Relaxed point defects in RbInO2 (Pbca)

Each is one defect in a periodic cell, named by the atoms that it adds and removes. Nearby atoms may have rearranged, and its site needn't be the most stable one. Unless it was free, the lattice is the bulk crystal's, which may come from another functional.

Rb in place of one O atom (In32O63Rb33, charge +2, atomic moments summing to 0.7 μB), loosely relaxed in r2SCAN:
128
Lattice="12.0966 0 0 0 12.0987 0 0 0 17.0149" pbc="T T T"
O 2.929 8.411 0.077
O 3.52 3.48 0.347
O 9.089 8.235 0.296
O 9.688 3.654 0.387
Rb 4.299 10.965 0.642
Rb 10.521 0.159 0.853
Rb 4.465 6.067 1.038
In 7.434 9.186 1.016
In 1.709 2.899 1.104
In 7.817 3.32 1.112
Rb 10.712 6.127 1.133
In 1.303 9.129 1.129
O 8.046 11.093 1.53
Rb 5.069 1.557 1.701
O 6.867 5.007 1.812
O 0.942 4.579 1.947
O 2.178 10.64 2.273
O 0.588 7.815 2.514
O 7.707 2.069 2.753
O 6.976 8.247 2.784
Rb 10.153 9.321 3.037
In 1.518 0.252 3.142
Rb 10.753 3.174 3.106
In 7.585 0.05 3.227
In 1.427 6.094 3.272
In 7.477 6.319 3.287
Rb 4.298 9.04 3.392
O 5.58 11.67 3.534
O 11.626 12.046 3.457
O 3.433 6.108 3.637
O 9.376 5.643 3.661
Rb 5.011 3.816 3.819
O 2.673 0.737 4.751
O 8.685 11.715 4.889
O 0.375 5.808 5
O 6.344 6.058 5.018
Rb 0.975 9.167 5.122
In 4.633 0.249 5.242
In 10.633 0.162 5.279
In 10.478 6.183 5.321
Rb 8.027 3.286 5.414
In 4.358 6.373 5.49
Rb 1.642 3.308 5.607
Rb 7.225 9.295 5.559
O 11.021 2.123 5.72
O 9.997 8.156 5.654
O 5.508 2.003 5.892
O 3.482 8.14 5.996
O 3.826 4.829 6.715
O 11.352 10.967 6.693
O 4.988 11.033 6.755
O 9.904 4.996 6.896
In 10.35 9.268 7.343
In 4.818 3.162 7.449
In 10.767 3.208 7.446
Rb 1.613 0.184 7.457
Rb 7.485 0.245 7.471
Rb 1.442 6.305 7.538
Rb 7.557 6.257 7.548
In 4.17 9.313 7.527
O 8.608 9.873 8.245
O 0.442 3.794 8.276
O 6.419 3.914 8.486
O 5.663 8.297 8.493
O 9.442 2.225 8.637
O 11.642 8.356 8.639
O 3.439 2.264 8.662
O 2.648 10.021 8.689
Rb 4.518 5.898 9.49
Rb 10.555 11.907 9.469
In 1.717 2.899 9.596
In 7.806 2.94 9.644
Rb 10.616 5.902 9.581
In 7.307 8.962 9.552
In 1.193 8.979 9.685
Rb 4.475 11.946 9.651
O 0.812 1.144 10.17
O 6.845 1.202 10.187
O 2.159 7.231 10.192
O 8.253 7.269 10.242
O 2.108 4.069 11.232
O 6.755 10.11 11.152
O 8.372 4.08 11.25
O 0.693 10.106 11.321
Rb 4.76 2.776 11.423
Rb 4.199 8.801 11.566
Rb 10.204 8.949 11.632
Rb 10.884 2.744 11.692
In 1.55 5.99 11.712
In 7.707 5.967 11.733
In 1.335 12.009 11.729
In 7.42 11.995 11.657
O 9.42 0.152 12.002
O 5.685 6.227 12.022
O 11.699 6.506 12.101
O 3.278 0.369 12.244
O 6.38 0.294 13.388
O 0.252 0.41 13.418
O 2.628 6.457 13.414
O 8.695 6.385 13.508
In 4.534 5.71 13.63
Rb 1.812 2.799 13.779
Rb 7.741 2.862 13.816
In 10.695 5.999 13.823
Rb 1.14 8.866 13.832
Rb 7.29 8.946 13.797
In 4.45 11.889 13.83
In 10.404 11.971 13.786
O 4.635 3.697 14.016
O 3.859 9.933 14.233
O 11.33 4.097 14.307
O 9.877 10.069 14.385
O 9.772 1.228 15.204
O 5.101 6.669 15.346
O 11.381 7.175 15.376
O 4.135 0.806 15.633
In 4.398 8.543 15.631
In 4.727 2.781 15.809
Rb 1.49 11.878 15.779
In 10.797 2.881 15.853
Rb 7.41 12.064 15.934
Rb 1.622 5.82 16.002
In 10.479 8.922 15.977
Rb 7.688 6.029 16.098
O 6.114 9.376 16.481
O 6.635 2.693 16.561
O 0.454 2.164 16.713
O 11.939 9.977 16.998

Rb in place of one In atom (In31O64Rb33, charge -2), relaxed in r2SCAN:
128
Lattice="12.0966 0 0 0 12.0987 0 0 0 17.0149" pbc="T T T"
O 6.242 2.267 0.118
O 9.449 3.762 0.116
O 11.673 9.796 0.079
O 5.59 9.854 0.191
Rb 4.485 6.217 0.933
Rb 10.755 0.156 0.99
Rb 10.442 6.227 1.033
Rb 4.566 0.168 1.115
Rb 2.413 3.04 1.14
In 7.766 3.207 1.115
In 1.278 9.248 1.098
In 7.309 9.257 1.145
O 2.115 11.064 1.611
O 6.901 5.003 1.663
O 8.321 10.979 1.69
O 0.704 5.016 1.793
O 8.167 2.081 2.794
O 6.949 8.127 2.825
O 0.913 8.247 2.845
Rb 10.965 3.205 2.872
Rb 4.15 9.206 3.149
In 7.685 0.119 3.221
In 1.366 6.248 3.215
In 7.465 6.183 3.25
Rb 10.299 9.37 3.184
Rb 5.154 3.272 3.363
In 1.765 11.958 3.445
O 3.356 5.668 3.545
O 9.43 5.689 3.633
O 5.771 11.624 3.602
O 11.808 11.938 3.591
O 3.09 1.44 3.657
O 6.37 5.637 4.917
O 8.775 11.805 4.932
O 2.758 11.04 5.018
In 4.467 0.211 5.092
O 0.411 5.993 5.063
In 10.733 0.171 5.319
Rb 1.788 3.393 5.3
In 4.391 6.118 5.277
In 10.488 6.195 5.33
Rb 8.028 3.221 5.432
Rb 7.161 9.412 5.414
Rb 1.068 8.987 5.587
O 5.417 1.949 5.841
O 11.293 2.109 5.76
O 3.787 8.007 5.753
O 9.812 8.1 5.801
O 3.807 4.843 6.789
O 11.28 10.976 6.826
O 5.117 11.139 6.763
O 9.914 4.955 6.871
In 4.203 9.376 7.223
Rb 1.626 0.148 7.39
Rb 7.48 0.241 7.426
In 4.801 3.133 7.388
In 10.834 3.198 7.437
Rb 7.511 6.277 7.424
In 10.299 9.257 7.429
Rb 1.488 6.182 7.621
O 6.407 3.882 8.445
O 5.646 8.39 8.358
O 2.563 9.834 8.389
O 9.413 2.219 8.548
O 0.342 3.826 8.538
O 8.657 9.928 8.464
O 3.432 2.217 8.62
O 11.641 8.304 8.67
Rb 4.621 6.012 9.439
Rb 10.524 11.931 9.514
In 1.767 2.829 9.635
In 7.794 2.921 9.61
Rb 10.469 5.883 9.605
In 7.201 8.961 9.559
Rb 4.483 11.855 9.566
In 1.257 8.909 9.661
O 0.84 1.053 10.125
O 6.823 1.209 10.239
O 2.207 7.171 10.241
O 8.015 7.183 10.187
O 8.381 4.144 11.147
O 6.703 10.098 11.201
O 2.099 3.944 11.325
O 0.822 10.036 11.322
Rb 11.013 2.823 11.538
Rb 4.827 2.925 11.579
Rb 10.185 8.823 11.568
In 1.391 11.979 11.728
In 7.391 11.975 11.701
In 1.638 5.909 11.773
In 7.471 5.92 11.76
Rb 4.154 8.682 11.886
O 9.378 0.301 12.04
O 3.358 0.365 12.087
O 5.478 6.181 12.128
O 11.744 6.374 12.07
O 8.681 6.546 13.315
O 0.29 0.384 13.392
O 6.41 0.221 13.484
O 2.654 6.381 13.489
Rb 8.164 2.718 13.611
In 10.597 5.924 13.725
In 4.403 12.015 13.805
In 10.433 11.969 13.775
Rb 7.239 8.94 13.899
O 5.86 4.014 14.048
Rb 1.119 8.782 13.967
Rb 1.747 2.871 14.066
O 10.944 3.945 14.149
In 4.558 5.715 14.065
O 9.95 10.01 14.183
O 3.713 10.154 14.361
O 5.313 7.296 15.212
O 9.777 1.053 15.317
O 3.906 1.23 15.316
O 11.149 7.12 15.308
In 5.028 2.949 15.608
O 3.714 4.509 15.84
In 10.79 2.799 15.877
Rb 7.627 5.843 15.864
In 4.283 8.919 15.91
In 10.291 8.902 15.875
Rb 1.502 11.911 15.907
Rb 1.336 5.788 16.12
Rb 7.423 11.993 16.074
O 0.398 2.2 16.716
O 8.578 8.328 16.841
O 2.604 8.255 16.903

Rb in place of one In atom (In31O64Rb33, charge -1, atomic moments summing to 0.8 μB), loosely relaxed in r2SCAN:
128
Lattice="12.0966 0 0 0 12.0987 0 0 0 17.0149" pbc="T T T"
O 6.268 2.262 0.11
O 9.48 3.764 0.156
O 5.627 9.851 0.164
Rb 10.741 0.131 0.992
Rb 4.523 6.207 0.952
Rb 10.501 6.227 1.049
Rb 4.575 0.144 1.11
Rb 2.488 2.971 1.15
In 7.775 3.205 1.133
In 1.276 9.25 1.079
In 7.327 9.252 1.148
O 2.095 11.069 1.608
O 6.922 5.006 1.659
O 8.317 10.99 1.688
O 0.803 4.933 1.815
O 8.172 2.087 2.813
O 6.954 8.133 2.832
O 0.827 8.198 2.784
Rb 10.933 3.184 2.986
Rb 4.175 9.22 3.132
In 7.687 0.121 3.23
In 7.478 6.19 3.247
In 1.379 6.257 3.241
Rb 10.253 9.362 3.207
Rb 5.178 3.278 3.36
In 1.743 11.969 3.44
O 3.348 5.661 3.535
O 3.079 1.445 3.642
O 9.446 5.694 3.624
O 5.766 11.64 3.6
O 11.788 11.95 3.586
O 6.364 5.628 4.898
O 8.768 11.792 4.942
O 2.748 11.054 5.003
In 4.465 0.205 5.098
O 0.4 5.975 5.05
In 10.723 0.161 5.331
Rb 1.79 3.378 5.335
In 4.396 6.13 5.273
In 10.476 6.196 5.34
Rb 7.148 9.408 5.434
Rb 8.005 3.209 5.474
Rb 1.045 8.989 5.573
O 3.761 8.016 5.716
O 5.39 1.954 5.835
O 11.292 2.095 5.775
O 9.811 8.098 5.812
O 3.809 4.854 6.78
O 11.286 10.962 6.824
O 5.098 11.139 6.76
O 9.912 4.944 6.867
In 4.192 9.372 7.204
Rb 1.626 0.147 7.397
Rb 7.456 0.236 7.438
In 4.795 3.142 7.391
In 10.83 3.191 7.447
Rb 7.515 6.274 7.415
In 10.293 9.254 7.444
Rb 1.487 6.185 7.628
O 5.658 8.389 8.306
O 6.405 3.883 8.439
O 2.554 9.826 8.373
O 0.332 3.836 8.547
O 8.657 9.936 8.477
O 3.422 2.227 8.616
O 9.403 2.216 8.552
O 11.637 8.296 8.678
Rb 4.628 6.029 9.432
In 7.182 8.969 9.544
Rb 10.523 11.935 9.518
In 1.764 2.842 9.635
In 7.786 2.923 9.612
Rb 10.455 5.883 9.61
Rb 4.469 11.861 9.558
In 1.253 8.915 9.658
O 0.84 1.066 10.129
O 7.996 7.191 10.181
O 6.807 1.22 10.254
O 2.221 7.189 10.252
O 8.373 4.143 11.153
O 6.671 10.099 11.19
O 2.1 3.959 11.324
O 0.818 10.05 11.317
Rb 11.006 2.823 11.516
Rb 10.174 8.824 11.536
Rb 4.821 2.944 11.567
In 1.39 11.989 11.728
In 7.369 11.968 11.698
In 1.647 5.923 11.774
In 7.477 5.928 11.752
Rb 4.147 8.688 11.902
O 9.354 0.308 12.054
O 3.353 0.382 12.1
O 5.482 6.167 12.126
O 11.757 6.401 12.073
O 8.682 6.542 13.317
O 0.284 0.401 13.395
O 6.401 0.214 13.495
O 2.656 6.371 13.508
Rb 8.145 2.701 13.583
In 10.604 5.94 13.715
In 10.436 11.948 13.761
In 4.393 12.009 13.812
Rb 1.097 8.79 13.936
Rb 7.227 8.935 13.883
Rb 1.779 2.89 14.007
In 4.573 5.714 14.041
O 5.848 4.007 14.065
O 10.962 3.953 14.129
O 9.932 9.999 14.177
O 3.679 10.162 14.392
O 5.305 7.286 15.21
O 9.826 1.046 15.327
O 3.898 1.23 15.327
O 11.156 7.102 15.324
In 5.029 2.933 15.622
In 10.738 2.834 15.841
O 3.719 4.499 15.852
Rb 7.639 5.855 15.872
In 4.287 8.917 15.919
In 10.3 8.894 15.868
Rb 1.512 11.912 15.892
Rb 1.369 5.828 16.095
Rb 7.446 11.98 16.07
O 0.39 2.277 16.707
O 8.641 8.297 16.908
O 2.648 8.228 16.962
O 11.731 9.829 17

In in place of one O atom (In33O63Rb32, charge +1), loosely relaxed in r2SCAN:
128
Lattice="12.0966 0 0 0 12.0987 0 0 0 17.0149" pbc="T T T"
O 2.698 8.368 0.058
O 11.673 9.857 0.241
O 9.741 3.619 0.306
O 3.341 3.604 0.419
In 2.256 1.651 0.453
Rb 10.594 0.227 0.962
Rb 10.535 6.167 0.96
In 7.901 3.114 1.067
Rb 4.722 6.413 1.085
In 7.385 9.147 1.134
In 1.406 9.566 1.108
Rb 5.025 12.076 1.058
O 2.1 11.625 1.325
O 6.989 4.889 1.599
O 8.242 10.934 1.719
In 2.066 4.256 2.021
O 2.085 2.205 2.6
O 6.789 7.977 2.721
O 8.115 2.042 2.816
O 1.262 8.657 2.961
Rb 10.816 3.111 3.139
Rb 10.387 9.368 3.132
Rb 5.192 3.095 3.224
In 7.529 6.097 3.194
Rb 4.2 9.309 3.233
In 7.721 0.075 3.284
In 1.582 0.238 3.271
In 1.326 6.624 3.281
O 3.256 5.555 3.513
O 9.528 5.767 3.548
O 11.684 11.979 3.547
O 5.748 11.693 3.66
O 6.382 5.532 4.825
O 2.693 11.775 4.884
O 8.725 11.769 5.022
O 0.409 6.155 5.053
In 4.433 6.045 5.223
In 4.666 0.076 5.346
In 10.465 6.242 5.337
In 10.692 0.144 5.352
Rb 7.208 9.303 5.359
Rb 7.939 3.175 5.533
Rb 1.71 3.423 5.546
O 3.888 7.974 5.708
Rb 1.205 9.338 5.657
O 5.301 1.97 5.819
O 11.245 2.078 5.794
O 9.771 8.131 5.777
O 3.827 4.861 6.782
O 9.884 4.94 6.812
O 5.197 10.902 6.864
O 11.274 10.976 6.855
In 4.793 3.149 7.419
Rb 7.491 6.256 7.437
In 4.281 9.135 7.385
In 10.275 9.252 7.422
Rb 1.546 0.231 7.455
Rb 7.522 0.183 7.543
In 10.791 3.2 7.452
Rb 1.567 6.338 7.561
O 0.44 3.887 8.286
O 2.555 9.816 8.274
O 6.462 3.847 8.385
O 8.627 9.904 8.461
O 3.428 2.226 8.632
O 5.616 8.201 8.61
O 11.644 8.313 8.639
O 9.437 2.254 8.66
Rb 10.6 5.887 9.534
Rb 10.498 11.929 9.547
In 1.732 2.926 9.555
Rb 4.554 5.833 9.556
In 7.247 8.928 9.624
In 1.232 8.984 9.606
Rb 4.362 11.867 9.59
In 7.746 2.877 9.659
O 0.78 1.183 10.077
O 6.694 1.186 10.219
O 8.242 7.212 10.195
O 2.223 7.285 10.237
O 2.178 4.061 11.199
O 0.798 10.164 11.228
O 8.235 4.022 11.289
O 6.694 10.062 11.252
Rb 10.199 8.919 11.542
Rb 4.767 2.84 11.594
Rb 10.856 2.795 11.624
In 1.316 0.009 11.672
In 1.6 5.963 11.682
In 7.674 5.954 11.715
Rb 4.171 8.843 11.715
In 7.221 11.993 11.733
O 9.208 0.298 12.015
O 5.69 6.361 12.08
O 11.747 6.492 12.072
O 3.223 0.511 12.267
O 0.1 0.59 13.223
O 2.645 6.355 13.425
O 8.719 6.422 13.441
O 6.233 0.313 13.522
Rb 1.09 8.704 13.654
In 10.312 12.024 13.693
Rb 1.822 2.88 13.824
In 4.622 5.91 13.773
In 10.695 5.98 13.777
Rb 7.764 2.774 13.853
Rb 7.254 8.849 13.901
In 4.257 12.079 13.978
O 11.298 4.07 14.245
O 5.059 3.957 14.288
O 3.616 10.143 14.345
O 9.995 10.067 14.28
O 9.753 1.176 15.226
O 5.181 7.157 15.309
O 11.335 7.177 15.34
Rb 1.149 11.51 15.432
O 3.625 1.173 15.7
In 10.87 2.803 15.795
Rb 7.609 5.846 15.936
Rb 1.634 5.924 15.945
In 4.274 8.929 15.867
In 10.398 8.914 15.942
Rb 7.589 11.81 15.922
In 4.808 2.933 16.032
O 0.482 1.975 16.572
O 6.552 2.204 16.822
O 8.761 8.192 16.961
O 5.787 9.743 16.991

In in place of one O atom (In33O63Rb32, charge +3), loosely relaxed in r2SCAN:
128
Lattice="12.0966 0 0 0 12.0987 0 0 0 17.0149" pbc="T T T"
O 8.912 8.154 0.145
O 2.77 8.394 0.101
O 9.731 3.699 0.262
O 11.745 9.831 0.317
In 2.202 1.702 0.484
O 3.396 3.509 0.503
Rb 4.996 12.041 0.906
Rb 10.579 0.228 0.993
In 7.919 3.141 1.048
Rb 10.792 6.158 1.046
Rb 4.737 6.396 1.095
In 7.421 9.13 1.146
In 1.488 9.578 1.141
O 2.1 11.676 1.358
O 6.963 4.869 1.646
O 8.204 10.947 1.719
In 2.005 4.386 2.048
O 1.921 2.246 2.565
O 6.787 7.987 2.738
O 8.218 2.039 2.752
O 1.487 8.714 3.015
Rb 10.395 9.302 3.027
Rb 10.838 3.178 3.141
In 7.673 0.116 3.249
Rb 5.162 3.001 3.153
In 7.57 6.117 3.175
In 1.518 0.301 3.284
Rb 4.392 9.47 3.256
O 9.568 5.832 3.521
O 5.634 12.03 3.51
O 3.393 5.461 3.551
O 11.681 11.845 3.603
In 1.954 6.953 3.909
O 6.528 5.628 4.91
O 0.493 6.014 4.934
O 2.622 11.987 4.925
O 8.639 11.803 5.003
In 4.63 0.155 5.294
In 10.604 0.156 5.349
In 4.572 5.916 5.305
In 10.562 6.267 5.282
Rb 7.39 9.212 5.442
Rb 7.952 3.147 5.51
Rb 1.74 3.34 5.534
O 3.496 7.749 5.491
Rb 1.008 9.622 5.61
O 11.224 2.076 5.74
O 10.084 8.218 5.708
O 5.31 1.981 5.906
O 5.151 10.696 6.509
O 3.822 4.832 6.845
O 9.982 4.979 6.759
O 11.149 11.078 6.939
In 4.151 9.028 7.159
In 10.784 3.192 7.41
Rb 7.417 0.136 7.517
Rb 1.462 0.283 7.51
In 4.77 3.116 7.524
Rb 7.598 6.161 7.506
In 10.279 9.271 7.462
Rb 1.478 6.288 7.573
O 2.488 9.748 8.111
O 0.427 3.831 8.279
O 5.607 8.136 8.284
O 8.511 9.816 8.331
O 9.354 2.265 8.544
O 6.398 3.872 8.497
O 3.4 2.179 8.715
O 11.573 8.355 8.759
In 7.123 8.879 9.516
In 1.694 2.918 9.597
Rb 4.563 5.881 9.563
Rb 10.581 5.865 9.564
In 1.253 8.972 9.572
Rb 4.328 11.769 9.561
Rb 10.395 11.977 9.551
In 7.736 2.858 9.669
O 0.714 1.191 10.126
O 6.683 1.16 10.214
O 8.165 7.23 10.195
O 2.225 7.27 10.198
O 6.517 10.064 11.097
O 2.139 4.073 11.221
O 0.951 10.138 11.224
O 8.275 4.008 11.283
Rb 4.733 2.84 11.541
Rb 10.203 8.928 11.496
In 1.298 0.004 11.684
Rb 10.843 2.775 11.704
In 7.685 5.931 11.714
In 1.594 5.988 11.677
In 7.15 11.934 11.711
Rb 4.075 8.833 11.819
O 9.146 0.133 12.048
O 5.707 6.335 12.097
O 11.746 6.519 12.083
O 3.196 0.525 12.303
O 0.071 0.523 13.243
O 2.673 6.44 13.388
O 8.73 6.401 13.44
O 6.199 0.257 13.53
Rb 1.049 8.735 13.665
In 10.281 11.996 13.727
Rb 1.825 2.861 13.814
In 4.617 5.894 13.764
In 10.711 5.99 13.79
Rb 7.264 8.837 13.813
Rb 7.694 2.766 13.851
In 4.227 12.084 13.994
O 4.905 3.915 14.29
O 11.358 4.096 14.264
O 9.977 10.065 14.396
O 3.605 10.169 14.424
O 9.734 1.221 15.203
O 5.193 7.111 15.317
O 11.368 7.175 15.357
Rb 1.144 11.511 15.465
O 3.589 1.182 15.728
In 10.863 2.831 15.788
Rb 1.688 5.941 15.899
In 4.324 8.896 15.861
Rb 7.62 11.802 15.914
Rb 7.712 5.907 16
In 10.448 8.892 16.017
In 4.787 2.931 16.05
O 0.459 1.937 16.55
O 6.553 2.245 16.79
O 5.871 9.698 16.937

In in place of one O atom (In33O63Rb32, charge -1), loosely relaxed in r2SCAN:
128
Lattice="12.0966 0 0 0 12.0987 0 0 0 17.0149" pbc="T T T"
O 8.726 8.286 0.004
O 9.529 3.829 0.112
Rb 4.609 0.069 0.934
In 1.947 3.215 0.862
Rb 4.473 6.132 0.995
Rb 10.61 6.228 0.981
Rb 10.748 0.157 1.101
In 7.819 3.228 1.052
In 1.257 9.196 1.106
In 7.313 9.295 1.107
O 0.869 4.871 1.612
O 7 5.05 1.618
O 8.288 11.03 1.673
O 2.135 10.909 1.781
O 8.21 2.104 2.738
O 0.724 7.958 2.653
O 6.905 8.202 2.793
Rb 10.938 3.286 3.038
Rb 10.122 9.029 3.022
In 2.907 2.001 3.121
In 7.647 0.153 3.207
In 1.42 6.089 3.172
In 7.512 6.282 3.194
Rb 4.122 9.278 3.234
O 5.705 11.694 3.533
In 1.367 11.944 3.472
Rb 5.677 3.509 3.586
O 3.395 5.669 3.584
O 9.481 5.808 3.555
O 11.566 11.182 3.778
O 6.426 5.861 4.913
O 0.38 5.776 4.952
O 2.699 11.198 4.994
O 8.61 11.971 5.014
In 4.519 0.173 5.172
In 10.488 6.149 5.323
In 4.418 6.172 5.305
In 10.625 0.007 5.36
Rb 0.948 9.045 5.368
Rb 7.216 9.407 5.428
Rb 8.174 2.991 5.53
O 11.166 1.983 5.772
Rb 1.677 3.423 5.787
O 3.63 7.985 5.833
O 9.858 8.055 5.816
O 5.543 1.863 5.97
O 5.175 11.004 6.732
O 3.908 4.865 6.813
O 9.917 4.872 6.831
O 11.226 10.967 6.964
In 4.188 9.312 7.295
Rb 1.567 0.116 7.42
In 4.86 3.13 7.414
Rb 7.534 6.24 7.433
Rb 7.48 0.198 7.547
In 10.832 3.126 7.455
Rb 1.549 6.325 7.525
In 10.3 9.202 7.464
O 0.436 3.821 8.366
O 8.633 9.898 8.428
O 6.429 3.889 8.524
O 5.605 8.327 8.466
O 2.619 9.889 8.507
O 3.41 2.232 8.575
O 11.671 8.23 8.642
O 9.474 2.243 8.695
Rb 4.576 5.933 9.472
Rb 4.51 11.906 9.491
In 1.764 2.861 9.616
Rb 10.571 5.837 9.557
In 7.224 8.932 9.559
Rb 10.521 11.899 9.578
In 7.804 2.921 9.686
In 1.22 8.935 9.655
O 8.185 7.197 10.123
O 0.805 1.129 10.172
O 2.201 7.205 10.214
O 6.829 1.204 10.269
O 6.804 10.087 11.212
O 2.146 4.005 11.272
O 8.352 4.1 11.274
O 0.713 10.084 11.277
Rb 4.799 2.81 11.593
Rb 10.944 2.799 11.594
Rb 4.161 8.877 11.61
Rb 10.156 8.856 11.615
In 1.62 5.947 11.728
In 7.613 5.984 11.689
In 1.382 11.989 11.714
In 7.432 11.982 11.723
O 3.377 0.264 12.032
O 5.639 6.413 12.03
O 9.394 0.373 12.107
O 11.745 6.431 12.053
O 0.349 0.325 13.447
O 2.682 6.388 13.436
O 8.691 6.561 13.35
O 6.401 0.249 13.465
In 10.623 5.971 13.721
Rb 7.957 2.772 13.819
In 4.652 5.898 13.786
In 4.41 11.954 13.775
In 10.469 11.993 13.811
Rb 1.134 8.888 13.895
Rb 7.155 8.948 13.894
Rb 1.8 2.863 13.975
O 5.424 4.014 14.121
O 11.078 4.016 14.142
O 3.791 10.046 14.255
O 9.812 10.09 14.254
O 3.876 1.148 15.273
O 5.263 7.165 15.289
O 11.191 7.203 15.263
O 9.902 1.115 15.364
In 4.815 2.924 15.774
In 10.827 2.892 15.85
Rb 7.663 5.915 15.923
Rb 1.441 5.98 15.936
In 4.293 8.88 15.876
In 10.305 8.949 15.89
Rb 1.514 11.938 16.018
Rb 7.55 11.965 15.991
O 3.286 4.077 16.488
O 0.512 2.359 16.64
O 6.439 2.299 16.871
O 2.664 8.26 16.941
O 5.735 9.874 16.955
O 11.75 9.873 17.011

In in place of one O atom (In33O63Rb32, charge +2, atomic moments summing to 0.7 μB), loosely relaxed in r2SCAN:
128
Lattice="12.0966 0 0 0 12.0987 0 0 0 17.0149" pbc="T T T"
O 2.714 8.38 0.08
O 11.676 9.869 0.241
O 9.744 3.618 0.307
In 2.247 1.633 0.447
O 3.347 3.563 0.433
Rb 10.58 0.235 0.967
Rb 10.557 6.165 0.963
In 7.905 3.119 1.068
Rb 4.732 6.411 1.088
In 7.392 9.148 1.127
In 1.403 9.569 1.1
Rb 5.028 12.066 1.054
O 2.095 11.631 1.33
O 6.991 4.889 1.597
O 8.232 10.941 1.71
In 2.073 4.253 2.019
O 2.069 2.198 2.573
O 6.787 7.976 2.707
O 8.117 2.039 2.809
O 1.256 8.638 2.939
Rb 10.375 9.368 3.138
Rb 5.204 3.091 3.227
Rb 10.807 3.123 3.154
In 7.534 6.102 3.188
Rb 4.213 9.315 3.233
In 7.717 0.076 3.283
In 1.571 0.246 3.276
In 1.38 6.624 3.301
O 3.272 5.544 3.512
O 9.534 5.784 3.535
O 11.684 11.975 3.546
O 5.742 11.707 3.651
O 6.394 5.536 4.82
O 2.693 11.789 4.869
O 0.404 6.141 5.019
O 8.73 11.762 5.011
In 4.45 6.044 5.235
In 4.669 0.079 5.346
In 10.46 6.245 5.333
In 10.689 0.146 5.357
Rb 7.213 9.297 5.364
Rb 7.932 3.172 5.546
Rb 1.718 3.411 5.559
O 3.882 7.971 5.696
Rb 1.198 9.348 5.653
O 5.288 1.974 5.815
O 11.25 2.076 5.789
O 9.783 8.136 5.775
O 3.831 4.861 6.784
O 9.891 4.938 6.8
O 5.191 10.897 6.852
O 11.27 10.978 6.854
In 4.794 3.148 7.424
Rb 7.498 6.258 7.449
In 4.279 9.13 7.379
In 10.274 9.254 7.427
Rb 1.542 0.231 7.458
Rb 7.521 0.18 7.543
In 10.793 3.198 7.451
Rb 1.561 6.34 7.552
O 0.442 3.886 8.28
O 2.549 9.81 8.258
O 6.467 3.843 8.381
O 8.627 9.902 8.466
O 3.427 2.226 8.634
O 5.614 8.209 8.612
O 11.646 8.313 8.637
O 9.436 2.256 8.655
Rb 10.598 5.889 9.53
In 1.732 2.93 9.552
Rb 4.555 5.834 9.554
In 7.244 8.933 9.629
In 1.234 8.985 9.6
Rb 4.353 11.863 9.589
Rb 10.49 11.933 9.555
In 7.746 2.873 9.658
O 0.779 1.188 10.078
O 6.689 1.185 10.222
O 8.236 7.218 10.207
O 2.221 7.288 10.237
O 2.176 4.062 11.198
O 0.805 10.169 11.222
O 8.233 4.014 11.291
O 6.69 10.062 11.265
Rb 10.204 8.92 11.535
Rb 4.765 2.843 11.589
Rb 10.857 2.806 11.625
In 1.307 0.013 11.668
In 7.68 5.947 11.716
In 1.598 5.963 11.675
Rb 4.174 8.829 11.712
In 7.205 11.995 11.738
O 9.188 0.309 12.032
O 5.694 6.335 12.09
O 11.746 6.491 12.074
O 3.206 0.519 12.291
O 0.093 0.592 13.223
O 2.64 6.353 13.423
O 8.721 6.406 13.448
O 6.213 0.329 13.532
Rb 1.092 8.707 13.634
In 10.307 12.031 13.693
Rb 7.763 2.781 13.848
Rb 1.824 2.885 13.813
In 4.611 5.905 13.771
In 10.701 5.984 13.781
Rb 7.265 8.839 13.897
In 4.248 12.071 13.98
O 5.023 3.948 14.305
O 11.32 4.082 14.264
O 9.998 10.077 14.292
O 3.607 10.149 14.367
O 9.756 1.182 15.231
O 5.167 7.143 15.316
O 11.347 7.185 15.34
Rb 1.137 11.508 15.42
O 3.62 1.163 15.721
In 10.872 2.807 15.795
Rb 1.64 5.931 15.94
Rb 7.612 5.854 15.941
In 4.282 8.922 15.869
In 10.405 8.916 15.943
Rb 7.594 11.81 15.913
In 4.808 2.92 16.036
O 0.484 1.972 16.573
O 6.544 2.206 16.831
O 8.778 8.193 16.97
O 5.803 9.743 16.971
